Computed properties of Fr3CsBr4F4 (Amm2)

Fr3CsBr4F4 was modelled from FrBrCl (C2/m; itself a constructed crystal) by replacing 25% of the Fr by Cs in an ordered pattern, then replacing Cl by F.

Method
The DFT code relaxed the cell in HSE06, with the DFT code's soft PAW datasets, plane waves to 480 eV, Gaussian smearing of 0.02 eV, and energies, forces and stresses corrected to twice the k-points along each axis by r2SCAN's change. That geometry also served for r2SCAN+SOC. A copy was also relaxed with r2SCAN.

Computing times, on virtual CPUs of a shared Intel Xeon server
Method | k-points | One run
HSE06 | 3×3×3 | 2.5 min on 2 CPUs
r2SCAN | 4×4×4 | 3.1 min on 1 CPU
r2SCAN+SOC | 4×4×4 | 4 min on 2 CPUs
One run is the wall time to compute the 12-atom cell from scratch, at fixed geometry with those k-points, plus any analysis of its bands, orbitals and charges, which differs between methods. Semilocal runs correct the energies, forces and stresses of HSE06 for a coarse k-mesh, and a single run's time leaves them out.

The formation energy's elemental references include the Br2 molecule. The HSE06 k-mesh is coarse, which can put its gap about 0.05 eV off.

Structure
data_Fr3CsBr4F4
_symmetry_space_group_name_H-M 'Amm2'
_symmetry_Int_Tables_number 38
_cell_length_a 6.275
_cell_length_b 6.275
_cell_length_c 20.195
_cell_angle_alpha 90
_cell_angle_beta 90
_cell_angle_gamma 90
loop_
_atom_site_label
_atom_site_fract_x
_atom_site_fract_y
_atom_site_fract_z
F1 0.5 0 0.8151
F2 0 0 0.3182
F3 0 0 0.6817
F4 0.5 0 0.1801
Br1 0.5 0 0.9426
Br2 0 0 0.4429
Br3 0 0 0.5594
Br4 0.5 0 0.0589
Cs1 0.5 0 0.6701
Fr1 0 0 0.1698
Fr2 0 0 0.8308
Fr3 0.5 0 0.3304

Fr has 5 F at 3.00 to 3.15 Å; Cs has 5 F at 2.93 to 3.15 Å.

Properties
Property | Method and value
Band gap (eV) | HSE06 gives 3.98, r2SCAN gives 2.88, r2SCAN+SOC gives 2.90
Formation energy (eV/atom) | HSE06 gives −1.829, r2SCAN gives −1.989
Volume per atom (Å³) | HSE06 gives 33.13, r2SCAN gives 32.35
Harmonic-mean electron mass (m_e) | r2SCAN gives 1.261

In HSE06 the gap is indirect.

Stability
At 0 K, HSE06 finds no imaginary vibration at the zone centre.